Relaxed structures from a DFT study of a free-standing (101) film of 6 cation layers cut from tetragonal (P42/nmc) HfO2; indexed on a 3.6 × 3.6 × 5.2 Å cell, bare, doped with 1 N for O and 1 F for O per 45 Å² cell

They can include metastable forms, forms that only their symmetry keeps from distorting, and reference structures, such as a clean host or a free molecule. Many lattices were held, and may come from another functional. Learned potentials proposed many of the starting structures, and made any amorphous part.

A film (1 F, 24 Hf, 1 N and 46 O atoms), relaxed in r2SCAN+rVV10:
72
Lattice="7.1306 0 0 3.5653 6.2695 0 0 0 31" pbc="T T F"
O 10.164 5.934 7.007
O 3.556 0.267 7.101
O 5.556 3.449 7.223
O 8.911 3.425 7.637
Hf 5.466 1.074 7.884
Hf 3.794 4.336 7.964
Hf 7.14 4.583 8.014
Hf 2.103 1.406 8.217
O 5.346 5.66 8.675
O 7.192 1.604 8.804
O 3.874 2.283 8.774
O 8.454 5.85 9.158
O 6.674 3.949 9.905
O 3.549 4.517 9.982
O 2.092 1.403 10.286
Hf 5.463 5.479 10.835
O 5.386 1.535 10.944
Hf 7.357 2.286 10.917
Hf 3.687 2.633 11.017
Hf 9.14 5.695 11.114
O 8.921 3.67 11.589
O 0.304 0.258 11.664
O 7.163 5.853 11.791
O 4.89 3.942 12.083
O 3.093 1.964 12.874
O 7.114 2.527 12.952
O 9.198 5.702 13.258
Hf 9.008 3.508 13.775
Hf 3.789 0.315 13.891
O 5.367 5.839 13.904
Hf 7.22 0.645 13.995
Hf 5.559 3.726 14.077
O 5.338 1.706 14.565
O 7.415 4.548 14.63
O 3.578 3.888 14.743
O 1.31 1.975 15.044
O 10.206 6.264 15.85
O 3.536 0.552 15.914
O 5.612 3.741 16.218
Hf 5.422 1.532 16.76
O 8.917 3.874 16.88
Hf 3.772 4.608 16.866
Hf 7.209 4.951 16.949
Hf 1.983 1.762 17.016
O 5.311 6.013 17.51
O 3.826 2.58 17.576
O 7.135 1.933 17.7
O 4.848 0 18.017
O 6.609 4.317 18.809
O 3.555 4.842 18.91
O 2.043 1.749 19.166
Hf 5.401 5.845 19.675
O 5.336 1.909 19.827
Hf 7.329 2.66 19.786
Hf 3.609 2.948 19.961
Hf 9.101 6.04 20.045
O 8.846 4.013 20.435
O 7.402 0.635 20.556
O 3.518 0.006 20.679
O 4.859 4.317 21.013
O 3.02 2.348 21.816
O 7.083 2.875 21.818
N 9.162 5.999 22.158
Hf 3.761 0.577 22.706
Hf 7.085 1.041 22.709
Hf 8.947 3.956 22.706
O 1.693 0.008 22.919
Hf 5.353 4.05 22.963
O 5.257 1.958 23.468
O 7.214 4.866 23.516
O 3.519 4.24 23.697
F 8.253 2.368 23.993

A film (1 F, 24 Hf, 1 N and 46 O atoms), relaxed in r2SCAN+rVV10:
72
Lattice="7.1306 0 0 3.5653 6.2695 0 0 0 31" pbc="T T F"
O 6.608 5.943 6.983
O 7.131 0.276 7.075
O 2 3.457 7.199
O 5.355 3.434 7.61
Hf 1.91 1.083 7.86
Hf 7.368 4.345 7.939
Hf 3.585 4.592 7.988
Hf 5.678 1.416 8.19
O 8.921 5.67 8.649
O 7.448 2.292 8.748
O 3.637 1.613 8.778
O 4.898 5.86 9.134
O 3.12 3.958 9.879
O 7.123 4.526 9.957
O 5.666 1.412 10.26
Hf 9.039 5.49 10.808
O 1.831 1.545 10.917
Hf 3.801 2.295 10.89
Hf 7.261 2.641 10.992
Hf 5.582 5.705 11.091
O 3.879 0.266 11.639
O 5.365 3.679 11.565
O 3.606 5.863 11.767
O 8.467 3.951 12.055
O 6.67 1.973 12.85
O 3.559 2.535 12.926
O 5.64 5.714 13.236
Hf 5.451 3.516 13.752
Hf 0.231 0.325 13.875
O 8.94 5.849 13.879
Hf 3.665 0.656 13.97
Hf 9.134 3.738 14.043
O 1.782 1.722 14.541
O 3.855 4.554 14.601
O 7.155 3.901 14.712
O 4.892 1.982 15.022
O 3.084 0.009 15.823
O 7.115 0.553 15.898
O 9.183 3.754 16.193
Hf 1.867 1.559 16.725
O 5.362 3.891 16.848
Hf 7.344 4.623 16.828
Hf 3.644 4.949 16.935
Hf 5.538 1.777 17.011
O 8.894 6.025 17.497
O 7.394 2.592 17.561
O 3.571 1.945 17.664
O 1.304 0.013 17.989
O 3.075 4.338 18.809
O 7.123 4.87 18.861
O 5.606 1.765 19.176
Hf 8.977 5.865 19.666
O 1.759 1.915 19.804
Hf 3.76 2.683 19.861
Hf 7.179 2.984 19.924
Hf 5.541 6.069 19.94
O 3.806 0.605 20.543
O 5.343 4.078 20.455
O 3.557 6.255 20.678
O 8.414 4.345 20.973
O 6.599 2.348 21.779
N 3.515 2.904 21.861
O 5.589 6.04 22.119
Hf 7.289 0.619 22.683
Hf 3.522 1.119 22.74
Hf 5.354 3.936 22.674
O 5.29 0.034 22.871
Hf 8.987 4.066 22.907
O 1.671 1.902 23.496
O 3.708 4.939 23.526
O 7.102 4.272 23.585
F 4.797 2.35 24.017

A film (1 F, 24 Hf, 1 N and 46 O atoms), relaxed in r2SCAN+rVV10:
72
Lattice="7.1306 0 0 3.5653 6.2695 0 0 0 30.6" pbc="T T F"
O 3.556 0.261 7.019
O 7.123 0.261 7.018
O 5.347 3.686 7.203
O 8.911 3.687 7.202
Hf 3.563 4.633 7.837
Hf 7.129 4.633 7.836
Hf 1.786 1.411 7.934
Hf 5.352 1.413 7.934
O 3.565 2.313 8.511
O 7.131 2.312 8.513
O 5.341 5.801 8.741
O 8.909 5.802 8.74
O 3.56 4.434 9.903
O 7.128 4.435 9.902
O 1.783 1.648 10.138
O 5.347 1.648 10.137
Hf 3.565 2.546 10.733
Hf 7.13 2.546 10.733
Hf 5.346 5.646 10.791
Hf 8.911 5.644 10.79
O 3.564 0.255 11.371
O 7.128 0.256 11.369
O 5.346 3.757 11.62
O 8.908 3.756 11.623
O 3.568 2.36 12.815
O 7.124 2.359 12.816
O 5.345 5.88 13.095
O 8.911 5.878 13.099
Hf 3.563 0.489 13.679
Hf 7.128 0.489 13.676
Hf 5.344 3.598 13.694
Hf 8.911 3.607 13.699
O 3.565 4.464 14.289
O 7.124 4.463 14.286
O 1.783 1.732 14.55
O 5.345 1.728 14.561
O 3.563 0.314 15.743
O 7.137 0.318 15.74
O 5.342 3.838 16.021
O 8.909 3.855 16.016
Hf 1.769 1.551 16.611
Hf 5.343 1.572 16.629
Hf 3.565 4.714 16.609
Hf 7.121 4.708 16.605
O 3.545 2.432 17.207
O 7.133 2.437 17.207
O 5.347 5.952 17.473
O 8.924 5.959 17.475
O 3.626 4.548 18.694
O 7.094 4.556 18.682
O 1.764 1.746 18.919
O 5.341 1.848 18.929
Hf 3.526 2.642 19.507
Hf 7.136 2.656 19.546
Hf 8.887 5.748 19.549
Hf 5.335 5.789 19.554
O 3.562 0.436 20.106
O 7.097 0.417 20.124
O 8.91 3.828 20.28
O 5.412 3.917 20.503
O 3.482 2.529 21.583
O 7.292 2.481 21.641
N 8.867 5.856 21.74
O 5.338 6.196 21.831
Hf 6.972 0.517 22.31
Hf 3.649 0.593 22.315
Hf 8.9 3.816 22.355
Hf 5.352 3.694 22.514
O 3.622 4.677 23.115
O 5.356 1.74 23.224
O 7.064 4.635 23.15
F 1.985 2.053 23.582

A film (1 F, 24 Hf, 1 N and 46 O atoms), relaxed in r2SCAN+rVV10:
72
Lattice="7.1306 0 0 3.5653 6.2695 0 0 0 31" pbc="T T F"
O 10.075 5.986 7.016
O 5.309 3.976 7.268
O 9.004 3.394 7.438
O 3.438 0.097 7.48
Hf 7.136 4.219 7.998
Hf 5.343 0.883 8.126
O 7.049 2.062 8.149
Hf 3.577 4.469 8.117
Hf 1.934 1.441 8.241
O 3.79 2.271 8.783
O 8.792 5.399 9.144
O 4.812 5.951 9.145
O 6.623 3.985 9.95
O 1.761 2.034 10.257
O 5.58 1.395 10.373
O 3.494 4.265 10.474
Hf 3.748 2.258 10.924
Hf 5.378 5.327 10.99
O 3.535 0.12 11.135
Hf 9.099 5.632 11.138
Hf 7.168 2.435 11.234
O 0.244 0.273 11.758
O 5.321 3.438 12.04
O 8.381 3.969 12.113
O 3.079 2.035 12.911
O 5.35 0.057 13.245
O 7.084 2.271 13.41
O 5.591 5.707 13.364
Hf 0.185 0.258 13.916
Hf 8.975 3.367 13.968
Hf 5.546 3.672 14.085
O 3.56 4.416 14.073
Hf 3.637 0.474 14.163
O 7.372 4.533 14.724
O 1.758 1.481 14.981
O 4.847 2.015 15.085
O 6.678 0.07 15.906
O 5.342 4.363 16.231
O 3.552 0.295 16.335
O 9.178 3.756 16.33
Hf 7.316 4.563 16.913
Hf 5.412 1.394 16.961
Hf 1.984 1.677 16.96
O 7.152 2.44 17.041
Hf 3.641 4.8 17.182
O 3.764 2.544 17.712
O 8.899 5.8 17.999
O 1.345 0.09 18.064
O 6.678 4.337 18.884
F 1.767 2.544 19.13
O 5.617 1.817 19.257
O 3.566 4.608 19.338
Hf 3.842 2.619 19.875
O 3.564 0.543 19.972
Hf 5.442 5.696 19.974
Hf 9.158 6.042 20.062
Hf 7.14 2.818 20.258
N 7.452 0.701 20.646
O 5.326 3.759 20.999
O 8.471 4.32 21.035
O 3.095 2.445 21.777
O 5.357 0.425 22.152
O 5.684 5.988 22.219
O 7.081 2.686 22.372
Hf 7.429 0.635 22.683
Hf 8.928 3.736 22.963
Hf 3.654 0.971 23.114
Hf 5.572 3.994 23.069
O 3.55 4.879 23.306
O 1.791 1.799 23.84
O 7.352 4.868 23.791
O 4.775 2.396 23.984

A film (1 F, 24 Hf, 1 N and 46 O atoms), relaxed in r2SCAN+rVV10:
72
Lattice="7.1306 0 0 3.5653 6.2695 0 0 0 31" pbc="T T F"
O 7.732 5.995 7.021
O 5.368 3.989 7.273
O 8.803 3.403 7.44
O 0.107 0.106 7.483
Hf 3.54 4.227 8.002
Hf 5.334 0.889 8.132
O 3.627 2.072 8.146
Hf 7.1 4.479 8.121
Hf 1.615 1.45 8.241
O 6.886 2.281 8.785
O 5.867 5.964 9.149
O 9.016 5.405 9.151
O 4.056 3.994 9.953
O 1.786 2.045 10.257
O 5.093 1.402 10.371
O 7.183 4.275 10.478
Hf 6.926 2.265 10.915
Hf 5.302 5.339 10.993
O 7.144 0.131 11.132
Hf 8.712 5.639 11.15
Hf 3.507 2.446 11.237
O 3.303 0.285 11.767
O 5.361 3.439 12.036
O 2.297 3.976 12.124
O 7.603 2.04 12.913
O 5.336 0.088 13.246
O 3.593 2.284 13.417
O 5.086 5.714 13.363
Hf 3.363 0.268 13.927
Hf 8.825 3.339 13.979
O 7.121 4.425 14.049
Hf 5.149 3.676 14.073
Hf 7.052 0.5 14.167
O 3.296 4.556 14.704
O 1.809 1.471 15.014
O 5.827 2.023 15.089
O 4.024 0.052 15.914
O 5.324 4.388 16.202
O 7.132 0.312 16.348
O 8.615 3.739 16.264
Hf 3.319 4.568 16.779
Hf 5.27 1.367 16.964
O 3.557 2.472 17.03
Hf 1.58 1.691 17.058
Hf 7.031 4.773 17.176
O 6.876 2.573 17.664
O 8.957 5.723 17.993
O 2.207 0.014 18.064
F 4.037 4.309 18.817
O 1.79 2.461 19.121
O 5.083 1.781 19.243
O 7.118 4.595 19.339
Hf 6.949 2.574 19.833
O 7.132 0.446 19.964
Hf 5.333 5.715 20.03
Hf 8.703 5.991 20.067
Hf 3.467 2.669 20.219
N 3.295 0.619 20.7
O 5.32 3.776 20.932
O 9.404 4.292 21.022
O 7.577 2.427 21.788
O 5.361 0.357 22.184
O 3.611 2.623 22.34
O 5.044 5.984 22.251
Hf 3.302 0.593 22.75
Hf 8.93 3.719 22.953
Hf 5.13 3.946 23.006
Hf 7.054 0.966 23.124
O 7.16 4.83 23.319
O 3.376 4.8 23.778
O 1.789 1.789 23.856
O 5.89 2.354 23.979

A film (1 F, 24 Hf, 1 N and 46 O atoms), relaxed in r2SCAN+rVV10:
72
Lattice="7.1306 0 0 3.5653 6.2695 0 0 0 30.6" pbc="T T F"
O 7.696 6.023 7.007
O 7.167 0.357 7.1
O 5.167 3.539 7.223
O 8.942 3.513 7.625
Hf 5.258 1.167 7.888
Hf 6.933 4.426 7.962
Hf 3.58 4.673 8.005
Hf 1.489 1.499 8.215
O 5.378 5.75 8.671
O 3.526 1.694 8.798
O 6.851 2.373 8.767
O 9.4 5.938 9.157
O 4.023 4.045 9.902
O 7.187 4.601 9.982
O 1.506 1.506 10.29
Hf 5.257 5.572 10.819
O 5.331 1.622 10.913
Hf 3.37 2.368 10.914
Hf 7.026 2.73 11.02
Hf 8.742 5.779 11.117
O 8.938 3.756 11.628
O 3.299 0.317 11.674
O 3.584 5.991 11.797
O 5.777 4.033 12.065
O 7.521 2.106 12.894
O 3.622 2.556 12.944
O 8.714 5.805 13.269
Hf 8.87 3.596 13.813
F 5.371 5.934 13.777
Hf 6.908 0.439 13.945
Hf 3.631 0.765 14.014
Hf 5.253 3.655 14.08
O 3.445 4.567 14.519
O 7.145 4.223 14.615
N 5.383 1.71 14.713
O 2.061 1.914 14.88
O 3.604 0.273 15.999
O 7.281 0.38 15.973
O 5.281 3.918 16.247
O 8.93 3.873 16.468
Hf 5.349 1.593 16.844
Hf 1.785 1.633 16.927
Hf 7.11 4.698 16.879
Hf 3.536 4.805 16.94
O 3.62 2.428 17.513
O 7.085 2.481 17.471
O 5.379 5.996 17.789
O 9.021 6.054 17.762
O 3.582 4.596 18.983
O 7.202 4.613 18.952
O 1.785 1.873 19.181
O 5.372 1.815 19.299
Hf 3.583 2.701 19.8
Hf 7.141 2.73 19.818
Hf 5.368 5.817 19.859
Hf 8.931 5.838 19.859
O 7.176 0.441 20.464
O 3.559 0.453 20.45
O 5.399 3.946 20.681
O 8.936 3.934 20.707
O 3.619 2.572 21.849
O 7.146 2.56 21.863
O 5.374 6.042 22.108
O 8.93 6.081 22.059
Hf 3.581 0.701 22.67
Hf 7.15 0.671 22.66
Hf 5.38 3.733 22.755
Hf 8.938 3.74 22.76
O 3.58 4.691 23.386
O 7.168 4.68 23.396
O 1.832 1.843 23.567
O 5.373 1.84 23.593

A film (1 F, 24 Hf, 1 N and 46 O atoms), relaxed in r2SCAN+rVV10:
72
Lattice="7.1306 0 0 3.5653 6.2695 0 0 0 30.5" pbc="T T F"
O 3.155 0.046 7.003
O 8.977 3.954 7.207
O 7.119 0.255 7.34
O 5.385 3.561 7.356
Hf 3.617 4.517 7.901
Hf 7.222 4.631 8.045
Hf 1.86 1.136 8.097
Hf 5.592 1.569 8.166
O 3.591 2.216 8.615
O 7.36 2.446 8.607
O 5.363 5.629 9.023
O 8.583 5.989 8.95
O 3.296 4.388 9.876
O 1.861 1.535 10.347
O 5.502 1.828 10.254
O 7.154 4.385 10.273
Hf 3.624 2.577 10.762
Hf 8.95 5.579 10.95
Hf 7.307 2.481 11.02
Hf 5.508 5.671 11.069
O 7.164 0.208 11.525
O 3.692 0.318 11.586
O 9.1 3.698 11.837
O 5.04 3.825 11.848
F 3.562 2.257 12.958
N 7.132 2.442 13.071
O 8.965 5.822 13.32
O 5.4 5.899 13.293
Hf 7.157 0.524 13.804
Hf 5.442 3.615 13.893
Hf 8.853 3.613 13.924
Hf 3.628 0.409 14.009
O 3.597 4.31 14.518
O 7.142 4.585 14.535
O 5.21 1.727 14.749
O 1.963 1.725 14.768
O 7.145 0.325 15.869
O 3.609 0.293 16.057
O 5.414 3.816 16.239
O 8.894 3.836 16.226
Hf 1.817 1.548 16.828
Hf 5.364 1.55 16.831
Hf 3.59 4.7 16.765
Hf 7.149 4.684 16.875
O 7.162 2.394 17.439
O 3.585 2.455 17.397
O 5.322 5.939 17.683
O 9 5.939 17.698
O 3.601 4.537 18.89
O 7.152 4.548 18.909
O 1.823 1.765 19.145
O 5.36 1.778 19.131
Hf 7.158 2.634 19.727
Hf 3.591 2.666 19.722
Hf 5.362 5.752 19.776
Hf 8.951 5.751 19.777
O 3.595 0.366 20.381
O 7.153 0.4 20.366
O 5.377 3.861 20.614
O 8.938 3.861 20.606
O 3.589 2.493 21.774
O 7.162 2.497 21.775
O 5.363 5.988 21.992
O 8.952 5.98 22.001
Hf 3.592 0.599 22.566
Hf 7.157 0.627 22.591
Hf 5.371 3.664 22.676
Hf 8.946 3.662 22.674
O 3.594 4.604 23.319
O 7.156 4.62 23.3
O 1.804 1.766 23.497
O 5.383 1.765 23.492

A film (1 F, 24 Hf, 1 N and 46 O atoms), relaxed in r2SCAN+rVV10:
72
Lattice="7.1306 0 0 3.5653 6.2695 0 0 0 30.3" pbc="T T F"
O 3.565 0.261 6.994
O 7.128 0.261 6.992
O 5.349 3.687 7.176
O 8.914 3.687 7.182
Hf 3.568 4.634 7.813
Hf 7.129 4.633 7.813
Hf 1.785 1.414 7.911
Hf 5.35 1.411 7.903
O 3.569 2.312 8.487
O 7.131 2.31 8.487
O 5.347 5.805 8.718
O 8.914 5.803 8.715
O 3.576 4.434 9.877
O 7.122 4.434 9.876
O 1.785 1.649 10.111
O 5.35 1.649 10.116
Hf 3.568 2.547 10.708
Hf 7.132 2.546 10.708
Hf 5.35 5.646 10.771
Hf 8.916 5.663 10.762
O 3.566 0.255 11.349
O 7.134 0.256 11.349
O 5.35 3.763 11.618
O 8.915 3.762 11.569
O 3.537 2.361 12.788
O 7.164 2.36 12.788
O 5.351 5.904 13.116
O 8.916 5.872 13.065
Hf 8.916 3.604 13.61
Hf 3.581 0.5 13.68
Hf 7.12 0.499 13.68
Hf 5.351 3.617 13.703
O 3.55 4.458 14.293
O 7.151 4.458 14.293
O 5.351 1.723 14.508
O 1.786 1.797 14.609
O 3.617 0.33 15.737
O 7.087 0.33 15.736
O 5.351 3.787 15.958
F 8.917 3.982 15.988
Hf 5.352 1.556 16.617
Hf 1.787 1.463 16.673
Hf 3.697 4.765 16.686
Hf 7.005 4.764 16.685
O 3.526 2.497 17.15
O 7.178 2.497 17.15
N 5.352 5.858 17.473
O 8.919 5.953 17.505
O 3.511 4.533 18.737
O 7.196 4.533 18.736
O 1.787 1.773 18.932
O 5.352 1.832 18.866
Hf 3.569 2.642 19.542
Hf 7.136 2.643 19.542
Hf 8.917 5.714 19.586
Hf 5.351 5.76 19.576
O 3.576 0.403 20.172
O 7.127 0.403 20.172
O 8.918 3.837 20.447
O 5.354 3.864 20.411
O 3.589 2.497 21.587
O 7.121 2.497 21.588
O 5.351 5.984 21.821
O 8.917 5.98 21.8
Hf 3.57 0.613 22.388
Hf 7.129 0.612 22.388
Hf 5.353 3.664 22.481
Hf 8.918 3.666 22.503
O 3.568 4.613 23.124
O 7.138 4.613 23.125
O 1.792 1.77 23.302
O 5.356 1.76 23.308

A film (1 F, 24 Hf, 1 N and 46 O atoms), relaxed in r2SCAN+rVV10:
72
Lattice="7.1306 0 0 3.5653 6.2695 0 0 0 30.9" pbc="T T F"
O 4.136 6.02 6.989
O 8.913 4.028 7.254
O 5.217 3.429 7.426
O 3.657 0.134 7.465
Hf 7.087 4.249 7.997
Hf 1.748 0.896 8.097
O 7.18 2.1 8.096
Hf 3.514 4.51 8.097
Hf 5.185 1.467 8.215
O 3.296 2.31 8.739
O 5.443 5.418 9.124
O 9.417 5.99 9.141
O 7.611 4.012 9.952
O 5.333 2.075 10.227
O 1.495 1.409 10.298
O 3.6 4.298 10.442
Hf 3.311 2.288 10.791
Hf 8.862 5.349 11.001
O 3.575 0.182 11.1
Hf 5.147 5.646 11.14
Hf 7.059 2.454 11.24
O 6.877 0.305 11.732
O 8.944 3.398 12.012
O 5.832 3.963 12.111
F 4.062 2.024 12.839
O 1.793 0.104 13.199
O 8.653 5.734 13.304
O 7.141 2.291 13.417
Hf 6.947 0.263 13.932
O 3.583 4.384 13.924
Hf 5.338 3.406 14.06
Hf 8.739 3.671 14.088
Hf 3.481 0.402 14.252
O 6.885 4.583 14.672
O 5.285 1.496 14.937
O 2.311 2.008 14.999
O 0.487 0.026 15.831
O 8.921 4.463 16.088
O 5.12 3.787 16.232
O 3.565 0.28 16.336
O 7.138 2.456 16.923
Hf 6.966 4.545 16.908
Hf 1.735 1.377 16.977
Hf 5.106 1.726 17.052
Hf 3.485 4.743 17.191
N 3.289 2.618 17.628
O 5.785 0.022 18.033
O 5.376 5.734 17.974
O 7.611 4.312 18.843
O 5.367 2.422 19.115
O 1.448 1.722 19.246
O 3.578 4.645 19.385
Hf 3.338 2.585 19.732
Hf 8.798 5.646 19.926
O 3.531 0.472 19.994
Hf 5.124 5.993 20.038
Hf 7.028 2.784 20.138
O 6.813 0.618 20.659
O 8.924 3.747 20.935
O 5.843 4.334 21.031
O 4.061 2.437 21.747
O 1.719 0.401 22.122
O 8.616 5.981 22.157
O 7.144 2.605 22.278
Hf 6.813 0.591 22.731
Hf 5.346 3.693 22.918
Hf 3.467 0.96 23.005
Hf 8.69 3.936 22.964
O 3.578 4.85 23.301
O 6.934 4.809 23.707
O 5.359 1.731 23.831
O 2.336 2.345 23.911
